Relaxed structures from a DFT study of interstitial C at the coincidence interface of Al-terminated θ-CuAl2(001) with O-terminated α-quartz SiO2(0001)

They can include metastable forms and reference structures, such as a clean host or a free molecule. Learned potentials proposed many of the starting structures, and made any amorphous part.

A periodic cell (Al64CCu32), relaxed in r2SCAN:
97
Lattice="12.0028 0 0 0 12.0028 0 0 0 9.5995" pbc="T T T"
Cu 6.012 0.008 1.186
C 0.004 2.99 1.187
Cu 3.064 3.01 1.189
Cu 8.957 3.008 1.185
Cu 6.01 6.008 1.185
Cu 0.012 6.059 1.189
Cu 3.007 9.012 1.187
Cu 9.012 9.006 1.187
Cu 0.008 11.959 1.185
Al 9.901 0.898 2.431
Al 3.972 0.963 2.384
Al 6.952 2.042 2.402
Al 5.075 3.971 2.401
Al 2.123 5.116 2.434
Al 8.053 5.056 2.379
Al 4.006 7.003 2.396
Al 9.972 6.968 2.388
Al 0.973 8.069 2.405
Al 6.962 8.057 2.392
Al 11.048 9.948 2.399
Al 5.061 9.964 2.389
Al 8.018 11.015 2.396
Al 2.051 11.051 2.385
Al 1.06 1.963 2.469
Al 10.972 4.051 2.464
Cu 6 0.006 3.591
Cu 12 0.011 3.585
Cu 3.01 3.018 3.588
Cu 9.016 2.998 3.585
Cu 0.023 6.003 3.589
Cu 6.024 6.011 3.592
Cu 3.012 9.021 3.593
Cu 9.012 8.999 3.592
Al 2.068 0.946 4.825
Al 8.044 0.963 4.786
Al 5.057 2.057 4.782
Al 11.056 2.05 4.805
Al 0.97 3.963 4.81
Al 6.967 3.96 4.781
Al 3.979 5.054 4.787
Al 9.955 5.072 4.824
Al 2.056 6.973 4.789
Al 8.055 6.966 4.786
Al 11.062 8.049 4.785
Al 5.066 8.061 4.787
Al 0.96 9.966 4.784
Al 6.959 9.958 4.785
Al 9.967 11.043 4.785
Al 3.97 11.053 4.782
Cu 6.011 0.007 5.986
Cu 3.022 3.007 5.987
Cu 9.001 3.01 5.984
Cu 0.012 6.016 5.989
Cu 6.011 6.007 5.986
Cu 3.013 9.012 5.987
Cu 9.01 9.007 5.987
Cu 0.009 11.998 5.985
Al 9.949 0.945 7.14
Al 3.976 0.959 7.186
Al 0.965 2.049 7.165
Al 6.968 2.054 7.188
Al 5.055 3.959 7.191
Al 11.051 3.967 7.168
Al 2.069 5.068 7.151
Al 8.045 5.054 7.189
Al 3.967 6.966 7.188
Al 9.968 6.971 7.187
Al 0.962 8.05 7.19
Al 6.96 8.057 7.184
Al 5.064 9.957 7.183
Al 11.062 9.966 7.188
Al 2.052 11.045 7.189
Al 8.055 11.056 7.187
Cu 0.018 0.01 8.385
Cu 6.02 0.005 8.38
Cu 3.006 2.996 8.387
Cu 9.011 3.019 8.384
Cu -0.001 6.002 8.389
Cu 5.999 6.011 8.381
Cu 3.011 8.997 8.381
Cu 9.01 9.019 8.38
Al 2.115 0.899 9.543
Al 10.959 1.961 9.501
Al 1.048 4.044 9.511
Al 9.905 5.114 9.541
Al 8.049 0.963 9.589
Al 5.072 2.043 9.573
Al 6.947 3.973 9.569
Al 3.972 5.052 9.587
Al 2.055 6.97 9.589
Al 8.017 6.998 9.576
Al 5.058 8.057 9.581
Al 11.047 8.066 9.572
Al 0.97 9.947 9.568
Al 6.961 9.961 9.581
Al 4.005 11.018 9.576
Al 9.968 11.047 9.589

A periodic cell (Al64CCu32), relaxed in r2SCAN:
97
Lattice="12.0028 0 0 0 12.0028 0 0 0 9.5995" pbc="T T T"
Al 5.062 2.053 0.011
Al 1.017 4.004 -0.001
Al 6.983 3.967 0.011
Al 3.974 5.055 0.006
Al 2.072 6.961 0.002
Al 5.029 8.015 -0.001
Al 11.065 8.051 0.007
Al 0.981 9.962 0.017
Cu 0.077 0.007 1.211
Cu 5.97 0.005 1.205
C 9.032 0.029 1.208
Cu 3.022 3.008 1.209
Cu 9.026 3.059 1.21
Cu 0.022 6.012 1.208
Cu 6.027 6.005 1.208
Cu 3.024 9.01 1.21
Cu 9.022 8.96 1.206
Al 3.963 0.972 2.421
Al 0.985 2.053 2.406
Al 5.03 4.001 2.419
Al 11.069 3.971 2.405
Al 2.074 5.057 2.413
Al 8.064 5.071 2.426
Al 3.976 6.961 2.414
Al 9.99 6.952 2.422
Al 1.017 8.02 2.418
Al 6.979 8.048 2.405
Al 5.063 9.966 2.408
Al 2.088 11.046 2.426
Al 10.079 1.055 2.496
Al 6.919 2.117 2.452
Al 11.133 9.904 2.453
Al 7.986 10.975 2.481
Cu 6.029 0.02 3.606
Cu 3.014 3.011 3.615
Cu 9.016 3.006 3.609
Cu 0.024 6 3.614
Cu 6.023 6.021 3.614
Cu 3.035 9.007 3.614
Cu 9.035 9.018 3.605
Cu 0.023 12 3.61
Al 2.066 0.961 4.806
Al 8.069 0.968 4.828
Al 5.059 2.056 4.808
Al 0.98 3.963 4.807
Al 6.983 3.973 4.806
Al 3.97 5.061 4.812
Al 9.976 5.053 4.806
Al 2.075 6.961 4.811
Al 8.072 6.969 4.804
Al 11.069 8.048 4.807
Al 5.067 8.053 4.806
Al 0.99 9.965 4.806
Al 6.965 9.951 4.842
Al 3.98 11.059 4.803
Al 9.986 11.053 4.826
Al 11.089 2.071 4.855
Cu 0.034 0.006 6.01
Cu 6.013 0.009 6.007
Cu 3.023 3.009 6.009
Cu 9.026 3.021 6.009
Cu 0.024 6.011 6.008
Cu 6.022 6.007 6.008
Cu 3.023 9.011 6.009
Cu 9.023 9.003 6.005
Al 3.977 0.958 7.212
Al 9.981 0.966 7.189
Al 0.991 2.053 7.209
Al 6.966 2.07 7.169
Al 5.064 3.965 7.212
Al 11.071 3.975 7.208
Al 2.076 5.061 7.209
Al 8.074 5.053 7.211
Al 3.969 6.958 7.207
Al 9.975 6.97 7.209
Al 6.979 8.046 7.205
Al 0.98 8.052 7.208
Al 11.082 9.947 7.17
Al 5.056 9.965 7.207
Al 2.068 11.059 7.214
Al 8.065 11.056 7.184
Cu 0.018 0.017 8.409
Cu 3.034 3.01 8.404
Cu 9.037 3.005 8.409
Cu 0.023 6.02 8.402
Cu 6.022 5.998 8.402
Cu 3.01 9.007 8.403
Cu 9.011 9.017 8.405
Cu 6.024 12.001 8.406
Al 7.975 1.053 9.524
Al 10.066 10.968 9.531
Al 2.083 0.974 9.592
Al 11.136 2.118 9.562
Al 9.99 5.071 9.595
Al 8.061 6.949 9.59
Al 6.911 9.902 9.56
Al 3.959 11.047 9.593

A periodic cell (Al64CCu32), relaxed in r2SCAN:
97
Lattice="12.0028 0 0 0 12.0028 0 0 0 9.5995" pbc="T T T"
Al 8.052 0.969 0.026
Al 11.031 2.054 0.004
Al 0.947 3.966 0.013
Al 6.982 4.001 0.021
Al 3.95 5.067 0.03
Al 9.94 5.056 0.018
Al 2.022 6.945 0.025
Al 8.038 6.961 0.015
Al 5.028 8.049 0.01
Al 10.995 8.012 0.022
Al 6.95 9.963 0.009
Al 9.929 11.042 0.028
Al 1.944 1.049 0.089
Al 5.1 2.114 0.06
Al 0.876 9.899 0.056
Al 4.037 10.962 0.095
Cu 5.987 0.015 1.214
Cu 2.999 2.999 1.215
Cu 9.001 3.009 1.217
Cu 5.989 6.017 1.218
Cu 11.989 5.996 1.218
Cu 2.974 9.01 1.21
Cu 8.977 9.006 1.216
Cu 11.992 11.999 1.21
Al 3.946 0.959 2.436
Al 9.943 0.957 2.406
Al 6.955 2.051 2.412
Al 5.032 3.97 2.415
Al 11.031 3.964 2.411
Al 2.036 5.045 2.412
Al 8.042 5.057 2.413
Al 3.937 6.963 2.409
Al 9.935 6.954 2.411
Al 0.94 8.04 2.412
Al 6.947 8.05 2.408
Al 11.02 9.962 2.412
Al 2.03 11.049 2.43
Al 8.034 11.057 2.408
Al 0.928 2.07 2.45
Al 5.045 9.945 2.451
Cu 5.998 0.004 3.613
Cu 11.978 0.006 3.61
Cu 2.989 3.012 3.615
Cu 8.988 3.004 3.611
Cu 5.989 6.009 3.611
Cu 11.987 6.004 3.613
Cu 2.985 8.995 3.61
Cu 8.988 9.007 3.612
Al 2.025 0.963 4.793
Al 8.031 0.956 4.817
Al 5.046 2.064 4.779
Al 11.021 2.051 4.814
Al 0.942 3.968 4.813
Al 6.944 3.963 4.814
Al 3.939 5.046 4.816
Al 9.936 5.055 4.809
Al 2.035 6.963 4.814
Al 8.041 6.954 4.808
Al 5.028 8.042 4.814
Al 11.032 8.053 4.813
Al 0.923 9.945 4.765
Al 6.952 9.96 4.812
Al 3.941 11.048 4.792
Al 9.945 11.054 4.814
Cu 11.988 0.017 6.01
Cu 2.976 2.998 6.016
Cu 8.976 3.009 6.006
Cu 5.988 5.994 6.006
Cu 11.987 6.016 6.005
Cu 2.996 9.01 6.011
Cu 8.997 9.005 6.005
Cu 5.982 11.996 6.013
Al 4.025 1.041 7.141
Al 1.934 10.962 7.123
Al 9.923 0.97 7.194
Al 6.949 2.049 7.213
Al 0.879 2.112 7.167
Al 5.032 3.967 7.216
Al 10.994 3.996 7.202
Al 2.021 5.064 7.198
Al 8.035 5.055 7.206
Al 3.947 6.945 7.193
Al 9.938 6.959 7.207
Al 0.942 8.045 7.214
Al 6.982 8.015 7.201
Al 5.092 9.899 7.168
Al 11.026 9.963 7.214
Al 8.049 11.044 7.199
Cu 6.041 0.007 8.414
Cu 11.934 0.006 8.409
Cu 8.988 3.006 8.41
Cu 2.989 3.056 8.415
Cu 5.984 6.011 8.412
Cu 11.989 6.005 8.412
Cu 2.985 8.957 8.409
Cu 8.989 9.008 8.411
C 2.978 11.987 8.413

A periodic cell (Al60CCu30O60Si25), relaxed in r2SCAN with the first 33 atoms held:
176
Lattice="6.0007 6.0007 0 -12.0015 6.0007 0 0.1169 0.6609 22.6178" pbc="T T T"
Al 0.619 3.66 0.053
Al -5.55 5.508 0.087
Al 3.239 3.536 0.199
Al -7.924 4.222 0.271
Cu -5.971 8.107 0.367
Cu 0.267 1.267 0.821
Al 4.254 6.035 0.824
Al -0.19 6.169 0.822
Cu -5.81 2.96 0.87
Al -7.875 6.956 1.012
Cu -3.74 4.125 1.244
Al -4.161 9.247 1.242
Si 0.973 8.276 19.82
Si -8.948 5.575 20.029
Si -3.844 6.82 20.084
Si -0.735 3.488 20.204
Si -7.188 10.127 20.227
O -0.461 8.734 20.315
O -10.153 6.341 20.795
O -2.442 6.659 20.939
O -5.091 6.608 21.023
O 2.003 7.923 21.016
O -8.457 9.69 21.11
O -2.273 10.514 21.092
O 0.512 3.317 21.195
O -2.027 3.926 21.155
Al -1.923 8.589 21.187
O -5.868 10.186 21.176
Cu -9.641 8.009 22.038
Al -5.25 11.638 22.083
Al -3.192 2.905 22.272
Al -2.028 5.475 22.258
Cu 2.129 6.307 22.436
Cu -2.001 7.808 1.077
Cu -9.881 5.685 1.42
Cu -1.171 3.522 1.749
Cu -4.179 6.73 1.749
Cu 1.938 6.997 1.811
Cu -7.166 9.641 1.944
Al -2.218 5.605 2.88
Al 0.803 4.704 2.983
Al -5.22 4.739 3.07
Al -6.129 7.635 3.088
Al -0.22 7.649 3.102
Al -0.332 1.534 3.158
Al -9.277 8.779 3.179
Al -3.244 2.789 3.272
Al 3.771 5.548 3.313
Al -8.086 5.688 3.268
Al -3.03 8.516 3.335
Al -5.064 10.453 3.371
Cu -10.209 6.633 4.131
Cu -1.099 9.659 4.194
Cu -1.16 3.622 4.274
Cu -4.154 6.621 4.328
Cu 1.805 6.653 4.264
Cu -7.155 9.588 4.391
Al -0.19 5.623 5.405
Al -2.141 1.563 5.547
Al 0.856 2.595 5.463
Al -3.187 4.633 5.459
Al -6.155 5.678 5.479
Al -8.156 7.565 5.465
Al 0.928 8.691 5.46
Al -3.215 10.543 5.477
Al -6.247 11.69 5.524
Al 2.757 4.504 5.565
Al -2.08 7.487 5.552
Al -5.123 8.634 5.575
Cu -1.145 9.61 6.545
Cu -10.179 6.576 6.643
Cu -1.221 3.593 6.689
Cu 1.857 6.583 6.69
Cu -4.158 6.617 6.786
Cu -7.171 9.584 6.812
Al -7.949 5.725 7.628
Al 0.898 4.422 7.681
Al -0.247 7.457 7.66
Al -4.936 4.457 7.753
Al -5.114 10.512 7.844
Al 3.933 5.617 7.931
Al -3.101 8.654 7.906
Al -0.08 1.601 8.036
Al -2.228 5.595 7.957
Al -6.081 7.675 8.022
Al -9.181 8.534 7.954
Al -3.106 2.377 8.204
Cu -0.928 9.528 8.85
Cu -1.088 3.743 9.063
Cu 1.654 6.192 9.081
Cu -10.009 6.343 9.064
Cu -4.078 6.827 9.35
Cu -7.131 9.665 9.34
Al -8.506 4.707 10.099
Al -7.937 7.277 10.062
C 2.343 7.787 10.116
Al -5.922 5.422 10.191
Al 0.656 8.653 10.3
Al 0.85 4.168 10.441
Al -2.059 7.961 10.41
Al -5.544 11.138 10.565
Al -5.551 8.226 10.831
Al -2.177 2.743 10.891
Al -1.613 5.44 10.891
Al 3.134 6.141 10.979
Al -10.4 7.825 10.953
O -5.275 4.101 11.487
O -2.435 9.55 11.555
O -8.771 7.65 11.745
O -4.916 9.78 11.701
O -1.714 1.315 11.943
O -2.666 4.205 11.923
O -0.08 5.079 11.856
O -11.335 6.496 11.869
O -6.271 7.714 12.38
O 2.386 5.615 12.455
Si -4.143 4.298 12.651
Si -3.612 9.618 12.687
Si -0.496 0.898 12.944
Si -7.73 7.922 12.978
Si 0.922 5.571 13.06
O -4.361 5.76 13.251
O -3.514 8.243 13.501
O 0.346 6.992 13.609
O -8.022 9.403 13.558
O -0.081 2.213 13.739
O -3.562 10.879 13.668
O -4.232 3.17 13.794
O 5.254 5.662 13.915
O -8.003 6.902 14.198
O 0.958 4.524 14.292
Si -3.863 6.882 14.289
Si 1.023 8.019 14.666
Si -7.384 10.377 14.666
Si 0.095 3.319 14.9
Si -8.822 5.697 14.857
O -2.529 6.315 15.001
O -1.337 3.925 15.319
O -5.017 7.174 15.362
O 2.099 7.189 15.531
O -6.237 9.547 15.462
O -7.807 4.688 15.572
O -0.105 8.677 15.611
O 3.523 4.908 15.703
O -9.928 6.269 15.88
O 0.83 2.611 16.132
Si -2.036 5.186 16.055
Si -5.713 8.273 16.312
Si 2.693 6.034 16.504
Si -0.925 9.735 16.514
O -3.322 4.527 16.769
Si -10.524 7.362 16.921
O -1.001 5.942 17.035
O -6.897 7.477 17.07
O 1.516 5.22 17.266
O -4.599 8.826 17.341
O -5.894 4.645 17.355
O 3.692 6.816 17.495
O -1.96 8.957 17.499
O -11.686 6.652 17.785
O -9.35 7.961 17.862
Si -4.396 4.653 17.962
Si 0.208 5.711 18.095
Si -3.364 9.238 18.254
Si -7.819 7.788 18.369
Si 4.9 6.803 18.56
O -4.026 6.059 18.684
O -3.47 10.771 18.718
O 0.714 7.048 18.802
O -4.253 3.445 18.993
O -7.12 9.101 18.977
O -0.377 4.659 19.153
O -1.131 2.179 19.381
O -7.828 6.617 19.486
O 4.661 5.608 19.596
O -3.413 8.397 19.683

A periodic cell (Al60CCu30O60Si25), relaxed in r2SCAN with the first 33 atoms held:
176
Lattice="6.0007 6.0007 0 -12.0015 6.0007 0 0.1169 0.6609 22.6178" pbc="T T T"
Al 0.619 3.66 0.053
Al -5.55 5.508 0.087
Al 3.239 3.536 0.199
Al -7.924 4.222 0.271
Cu -5.971 8.107 0.367
Cu 0.267 1.267 0.821
Al 4.254 6.035 0.824
Al -0.19 6.169 0.822
Cu -5.81 2.96 0.87
Al -7.875 6.956 1.012
Cu -3.74 4.125 1.244
Al -4.161 9.247 1.242
Si 0.973 8.276 19.82
Si -8.948 5.575 20.029
Si -3.844 6.82 20.084
Si -0.735 3.488 20.204
Si -7.188 10.127 20.227
O -0.461 8.734 20.315
O -10.153 6.341 20.795
O -2.442 6.659 20.939
O -5.091 6.608 21.023
O 2.003 7.923 21.016
O -8.457 9.69 21.11
O -2.273 10.514 21.092
O 0.512 3.317 21.195
O -2.027 3.926 21.155
Al -1.923 8.589 21.187
O -5.868 10.186 21.176
Cu -9.641 8.009 22.038
Al -5.25 11.638 22.083
Al -3.192 2.905 22.272
Al -2.028 5.475 22.258
Cu 2.129 6.307 22.436
Cu -2.007 7.813 1.088
Cu -9.862 5.668 1.382
Cu -1.133 3.632 1.757
Cu -4.211 6.766 1.774
Cu 1.936 7.064 1.796
Cu -7.158 9.701 1.961
Al -2.226 5.687 2.87
Al 0.871 4.822 2.976
Al -5.178 4.79 3.11
Al -6.134 7.709 3.127
Al -0.202 7.741 3.111
Al -0.219 1.689 3.17
Al 2.751 2.866 3.246
Al -3.167 2.863 3.26
Al 3.85 5.675 3.348
Al -8.1 5.766 3.305
Al -2.99 8.591 3.341
Al -5.036 10.545 3.39
Cu -7.083 3.759 4.23
Cu -1.082 3.779 4.248
Cu -10.179 6.733 4.237
Cu 1.861 6.776 4.264
Cu -4.134 6.713 4.37
Cu -7.133 9.684 4.432
Al -5.042 2.834 5.441
Al -0.136 5.81 5.42
Al -2.037 1.728 5.492
Al -3.108 4.736 5.496
Al -6.152 5.796 5.509
Al -3.189 10.659 5.535
Al -6.208 11.783 5.544
Al 0.935 2.741 5.558
Al 2.791 4.678 5.617
Al -2.058 7.633 5.589
Al -8.153 7.683 5.559
Al -5.113 8.743 5.63
Cu -1.05 3.769 6.625
Cu -1.107 9.725 6.593
Cu 1.963 6.806 6.703
Cu -10.175 6.708 6.768
Cu -4.131 6.747 6.829
Cu -7.207 9.715 6.876
Al -7.922 5.806 7.707
Al -0.109 7.645 7.714
Al -3.042 2.83 7.838
Al -5.003 4.668 7.827
Al 0.965 4.861 7.807
Al -2.105 5.819 7.921
Al 4.042 5.921 7.93
Al -5.185 10.607 7.853
Al -9.261 8.758 7.998
Al -3.118 8.767 7.962
Al -6.085 7.778 8.107
Al 0.012 1.767 8.342
Cu -0.958 9.627 8.9
Cu -1.136 3.939 8.973
Cu -9.966 6.215 9.132
Cu 2.113 6.944 9.222
Cu -4.071 6.811 9.44
Cu -7.243 9.75 9.416
Al -8.111 7.446 10.086
C -0.174 2.655 10.251
Al -8.4 4.818 10.272
Al -5.854 5.345 10.313
Al 0.594 8.459 10.281
Al 0.723 4.465 10.383
Al -2.097 8.042 10.42
Al -5.531 10.972 10.605
Al -2.116 2.354 10.683
Al 3.402 5.502 10.706
Al -1.943 5.407 10.771
Al 1.293 1.598 10.9
Al -5.675 8.104 10.888
O -5.267 3.86 11.522
O -2.462 9.559 11.637
O -2.697 3.91 11.727
O -9.111 7.865 11.749
O -4.976 9.617 11.745
O 1.99 4.96 11.757
O -0.401 5.182 11.765
O -11.499 6.306 11.945
O 3.963 6.872 11.939
O -6.564 7.697 12.382
Si -4.071 4.083 12.61
Si -3.669 9.487 12.723
Si 0.8 5.402 12.829
Si 5.267 6.731 12.932
Si -8.017 7.952 12.978
O -4.27 5.578 13.183
O 0.655 6.89 13.427
O -3.538 8.068 13.448
O -0.43 2.15 13.609
O -8.194 9.418 13.64
O -3.695 10.69 13.771
O -4.065 3.058 13.851
O 0.901 4.357 14.05
O 5.148 5.604 14.06
O -8.315 6.876 14.139
Si -3.826 6.705 14.253
Si 1.138 7.881 14.628
Si 0.071 3.168 14.765
Si -7.417 10.264 14.764
Si -8.865 5.558 14.856
O -2.463 6.173 14.94
O -7.658 4.633 15.381
O -4.961 7.012 15.356
O -6.225 9.368 15.383
O -1.21 3.845 15.452
O 2.127 7.007 15.537
O -0.067 8.53 15.499
O 0.991 2.382 15.813
O 3.565 4.736 15.904
O -9.862 6.003 16.04
Si -1.962 5.129 16.078
Si -5.651 8.149 16.284
Si -0.855 9.656 16.384
Si 2.71 5.919 16.59
O -3.237 4.492 16.815
Si -10.471 7.267 16.857
O -0.968 5.974 17.026
O -6.833 7.406 17.095
O -5.813 4.55 17.227
O 1.505 5.133 17.332
O -4.545 8.786 17.273
O -1.937 8.977 17.398
O 3.671 6.789 17.535
O -11.695 6.715 17.745
O -9.317 7.95 17.768
Si -4.369 4.632 17.95
Si 0.205 5.709 18.117
Si -3.325 9.228 18.204
Si -7.804 7.78 18.344
Si 4.912 6.811 18.563
O -4.061 6.049 18.681
O -3.452 10.747 18.717
O 0.734 7.053 18.789
O -4.253 3.448 19.006
O -7.135 9.11 18.959
O -0.421 4.683 19.169
O -1.131 2.188 19.372
O -7.844 6.628 19.479
O 4.706 5.614 19.599
O -3.38 8.376 19.63

A periodic cell (Al60CCu30O60Si25), relaxed in r2SCAN with the first 33 atoms held:
176
Lattice="6.0007 6.0007 0 -12.0015 6.0007 0 0.1169 0.6609 22.6178" pbc="T T T"
Al 0.619 3.66 0.053
Al -5.55 5.508 0.087
Al 3.239 3.536 0.199
Al -7.924 4.222 0.271
Cu -5.971 8.107 0.367
Cu 0.267 1.267 0.821
Al 4.254 6.035 0.824
Al -0.19 6.169 0.822
Cu -5.81 2.96 0.87
Al -7.875 6.956 1.012
Cu -3.74 4.125 1.244
Al -4.161 9.247 1.242
Si 0.973 8.276 19.82
Si -8.948 5.575 20.029
Si -3.844 6.82 20.084
Si -0.735 3.488 20.204
Si -7.188 10.127 20.227
O -0.461 8.734 20.315
O -10.153 6.341 20.795
O -2.442 6.659 20.939
O -5.091 6.608 21.023
O 2.003 7.923 21.016
O -8.457 9.69 21.11
O -2.273 10.514 21.092
O 0.512 3.317 21.195
O -2.027 3.926 21.155
Al -1.923 8.589 21.187
O -5.868 10.186 21.176
Cu -9.641 8.009 22.038
Al -5.25 11.638 22.083
Al -3.192 2.905 22.272
Al -2.028 5.475 22.258
Cu 2.129 6.307 22.436
Cu -1.996 7.813 1.082
Cu -9.871 5.689 1.422
Cu -4.16 6.72 1.739
Cu -1.133 3.553 1.75
Cu 1.96 6.993 1.825
Cu -7.148 9.662 1.944
Al -2.202 5.615 2.869
Al 0.867 4.75 2.995
Al -5.198 4.728 3.066
Al -6.097 7.635 3.067
Al -0.168 7.633 3.118
Al -0.256 1.577 3.159
Al -9.229 8.796 3.187
Al -3.177 2.796 3.272
Al 3.841 5.582 3.347
Al -8.033 5.684 3.269
Al -3.028 8.521 3.338
Al -5.042 10.477 3.365
Cu -10.159 6.646 4.121
Cu -1.063 9.634 4.194
Cu -1.08 3.669 4.256
Cu -4.113 6.597 4.319
Cu 1.887 6.667 4.323
Cu -7.105 9.594 4.384
Al -2.042 1.616 5.522
Al 0.972 2.648 5.46
Al -5.01 2.689 5.477
Al -3.11 4.611 5.479
Al -0.085 5.648 5.472
Al -6.104 5.652 5.486
Al -2.02 7.475 5.534
Al -8.078 7.552 5.451
Al -5.069 8.605 5.545
Al -3.162 10.517 5.455
Al 2.86 4.551 5.65
Al -6.198 11.682 5.572
Cu -10.105 6.563 6.617
Cu -1.062 9.577 6.551
Cu -1.068 3.627 6.659
Cu -4.088 6.588 6.773
Cu 2.004 6.623 6.811
Cu -7.098 9.578 6.778
Al -7.961 5.655 7.617
Al -0.165 7.461 7.714
Al -4.952 4.507 7.834
Al 0.98 4.566 7.809
Al -4.991 10.445 7.794
Al -2.137 5.584 7.947
Al -6.073 7.526 7.935
Al -9.167 8.522 7.912
Al -3.054 8.566 7.891
Al -0.005 1.613 7.957
Al -3.018 2.604 7.972
Al 3.984 5.535 8.255
Cu -0.984 9.498 8.854
Cu -10.028 6.356 9.049
Cu -1.029 3.681 9.064
Cu -7.082 9.317 9.206
Cu 1.792 6.604 9.293
Cu -4.085 6.726 9.35
Al -8.625 4.639 10.039
C 4.592 5.018 10.097
Al -7.943 7.171 10.065
Al -5.968 5.328 10.227
Al 0.701 8.57 10.182
Al -2.116 7.921 10.426
Al 0.858 4.315 10.462
Al -5.579 11.282 10.608
Al -2.354 2.606 10.666
Al -5.548 8.165 10.815
Al 1.598 1.931 10.921
Al -1.664 5.364 10.872
Al 3.19 5.792 11.127
O -5.301 3.97 11.47
O -2.521 9.528 11.52
O -8.779 7.655 11.705
O -5.001 9.817 11.661
O -2.737 4.089 11.794
O -0.144 5.101 11.887
O -11.403 6.673 11.868
O 4.086 7.332 11.877
O -6.284 7.706 12.376
Si -4.16 4.227 12.619
O 2.322 5.611 12.617
Si -3.7 9.615 12.652
Si -0.654 0.98 12.875
Si -7.752 7.917 12.955
Si 0.825 5.58 13.127
O -4.35 5.705 13.206
O -3.594 8.22 13.435
O -8.058 9.392 13.542
O -0.328 2.28 13.725
O 0.262 7.009 13.663
O -3.615 10.858 13.652
O -4.229 3.139 13.795
O 5.156 5.69 13.809
O -8.05 6.885 14.157
Si -3.911 6.862 14.246
O 0.823 4.528 14.348
Si -7.417 10.402 14.616
Si 1.002 8.023 14.69
Si -8.858 5.681 14.83
Si -0.032 3.308 14.926
O -2.574 6.335 14.991
O -5.07 7.179 15.313
O -1.431 3.918 15.422
O -6.242 9.586 15.401
O -7.824 4.682 15.538
O 2.083 7.186 15.538
O 3.508 4.912 15.688
O -0.086 8.714 15.654
O -9.948 6.242 15.876
O 0.766 2.552 16.086
Si -2.11 5.224 16.082
Si -5.743 8.301 16.263
Si 2.667 6.021 16.502
Si -0.961 9.753 16.522
O -3.432 4.585 16.745
Si -10.556 7.341 16.904
O -6.94 7.525 17.024
O -1.068 5.971 17.067
O 1.466 5.217 17.241
O -4.632 8.833 17.313
O -5.977 4.675 17.41
O 3.659 6.787 17.515
O -2.004 8.956 17.479
O -11.709 6.63 17.78
O -9.387 7.967 17.836
Si -4.462 4.672 17.973
Si 0.175 5.721 18.091
Si -3.402 9.238 18.243
Si -7.85 7.804 18.34
Si 4.883 6.797 18.564
O -4.051 6.067 18.689
O -3.493 10.766 18.727
O 0.71 7.046 18.802
O -4.273 3.452 18.984
O -7.146 9.109 18.967
O -0.388 4.664 19.157
O -1.133 2.183 19.371
O -7.847 6.621 19.451
O 4.658 5.616 19.618
O -3.426 8.393 19.673
